Relaxed surfaces of Ta2Ti2O9 (C2/m)

Miller indices refer to the conventional cell with roughly a = 10.1 Å, b = 3.8 Å, c = 9.6 Å, beta = 118.4°. A slab's termination, or an adsorbate's site, needn't be the most stable one. Unless it was free, the lattice is the bulk crystal's, which may come from another functional.

A (001) slab (18 O, 4 Ta and 4 Ti atoms), relaxed in r2SCAN:
26
Lattice="3.7932 0 0 1.8966 5.0689 0 0 0 30.5911" pbc="T T F"
O 3.793 0.98 7.568
O 3.793 3.9 8.222
Ti 1.897 4.473 8.365
O 1.897 2.448 9.031
Ta 3.793 2.079 9.266
O 3.793 0.252 9.932
O 3.793 2.815 11.037
O 1.897 0.292 12.355
Ta 3.793 3.551 12.794
O 1.897 3.149 13.092
O 3.793 1.716 13.865
Ti 1.897 1.246 14.001
O 3.793 4.501 14.662
O 1.897 1.551 15.929
Ti 3.793 4.806 16.59
O 1.897 4.336 16.726
O 3.793 2.903 17.499
Ta 1.897 2.501 17.797
O 1.897 0.691 18.236
O 1.897 3.237 19.554
O 3.793 0.731 20.659
Ta 1.897 3.973 21.325
O 3.793 3.604 21.56
Ti 3.793 1.579 22.226
O 1.897 2.152 22.369
O 3.793 0.003 23.023

A (11-1) slab (27 O, 6 Ta and 6 Ti atoms), relaxed in r2SCAN:
39
Lattice="5.4121 0 0 -0.2042 8.7002 0 0 0 24.6255" pbc="T T F"
O 1.818 2.461 7.465
O 4.421 3.41 7.938
O 0.465 7.739 7.963
Ti 3.328 1.924 8.449
O 3.012 8.681 8.388
O 1.381 5.066 8.614
Ta 0.679 3.221 8.755
Ta 1.948 6.86 8.881
O 5.15 1.42 9.184
Ti 4.709 8.214 9.278
O 3.733 6.595 9.444
O 2.383 2.426 9.894
O 1.054 7.42 10.39
O 0.321 3.565 10.763
O 4.389 8.549 11.375
O 2.961 4.461 11.607
Ti 2.032 2.824 11.841
O 1.762 0.869 12.077
Ta 4.688 4.167 12.255
O -0.055 5.941 12.313
Ta 0.615 7.716 12.371
O 3.745 2.314 12.549
Ti 3.475 0.359 12.784
O 2.342 7.422 13.019
O 0.914 3.334 13.25
O 4.982 8.318 13.862
O 4.249 4.463 14.235
O 3.124 0.757 14.732
O 1.57 5.288 15.181
Ti 0.594 3.669 15.348
O 0.357 1.763 15.441
Ta 3.355 5.023 15.745
Ta 4.624 8.662 15.87
O 3.922 6.817 16.011
Ti 2.179 1.259 16.177
O 2.291 3.202 16.237
O 4.838 4.144 16.662
O 0.882 8.473 16.688
O 3.689 0.721 17.161

A (10-1) slab (27 O, 6 Ta and 6 Ti atoms), relaxed in r2SCAN:
39
Lattice="3.7932 0 0 0 10.1399 0 0 0 26.9871" pbc="T T F"
O 0 6.846 7.507
O 1.897 4.784 7.809
Ti 1.897 6.677 7.931
O 0 0.389 8.58
O 1.897 8.514 8.769
Ta 1.897 0.356 9.109
O 1.897 2.301 9.198
Ta 1.897 4.131 9.55
O 1.897 6.264 9.794
O 0 4.216 10.071
Ti 1.897 7.974 10.618
O 1.897 9.958 10.832
O 0 7.87 11.08
O 1.897 4.062 11.681
O 0 2.017 12.03
Ti 0 3.931 12.139
O 1.897 7.733 12.698
O 0 5.691 12.963
Ta 0 7.769 13.208
O 0 9.65 13.494
Ta 0 1.392 13.779
O 0 3.47 14.024
O 1.897 1.428 14.289
Ti 0 5.23 14.848
O 0 7.144 14.957
O 1.897 5.099 15.306
O 0 1.291 15.907
O 1.897 9.343 16.155
Ti 1.897 1.187 16.369
O 0 4.945 16.916
O 1.897 2.897 17.194
Ta 1.897 5.03 17.437
O 1.897 6.86 17.79
Ta 1.897 8.805 17.878
O 1.897 0.647 18.218
O 0 8.772 18.407
Ti 1.897 2.484 19.056
O 1.897 4.377 19.178
O 0 2.315 19.48

A (11-2) slab (36 O, 8 Ta and 8 Ti atoms), relaxed in r2SCAN:
52
Lattice="5.4121 0 0 -1.5334 10.1075 0 0 0 27.5298" pbc="T T F"
O 1.659 6.141 7.73
O 4.311 6.993 7.928
Ta 3.19 5.614 8.741
Ti 0.384 6.75 8.937
O 3.094 0.989 8.971
O 0.317 2.089 9.031
O 2.702 3.763 8.96
O -0.409 5.318 9.595
Ta 1.988 2.239 9.877
Ti 4.622 0.923 10.019
O 2.386 6.463 10.151
O 0.363 8.07 10.433
O 3.02 9.211 10.656
O 1.058 0.708 10.932
O 3.701 1.937 11.196
O 1.637 3.32 11.626
Ta 2.048 7.624 11.723
Ti -0.7 9.118 11.653
O 4.285 4.457 12.23
O 1.246 6.086 12.485
O 3.727 7.67 12.476
O 1.013 8.888 12.746
Ti 3.379 2.941 12.888
Ta 0.608 4.338 12.916
O 0.481 0.005 13.459
O -0.319 2.651 13.704
O 3.072 1.216 13.825
O 2.273 3.862 14.07
Ti 4.787 0.926 14.642
Ta 0.612 9.637 14.614
O 0.208 5.087 14.783
O -0.025 7.888 15.045
O 2.905 6.305 15.054
O 2.348 9.518 15.3
Ta -0.827 6.351 15.806
O 1.117 0.547 15.904
Ti 1.92 4.856 15.877
O 4.465 1.93 16.334
O 1.696 3.159 16.598
O 3.612 4.764 16.874
O 0.857 5.905 17.096
O 4.247 7.511 17.379
Ti 3.544 2.944 17.511
Ta 0.765 1.629 17.653
O 1.63 8.656 17.934
O 2.437 1.778 18.499
O 0.051 0.105 18.57
O -0.34 2.878 18.559
Ti 0.836 7.224 18.592
Ta 3.442 8.36 18.789
O 2.322 6.981 19.602
O -0.439 7.834 19.8
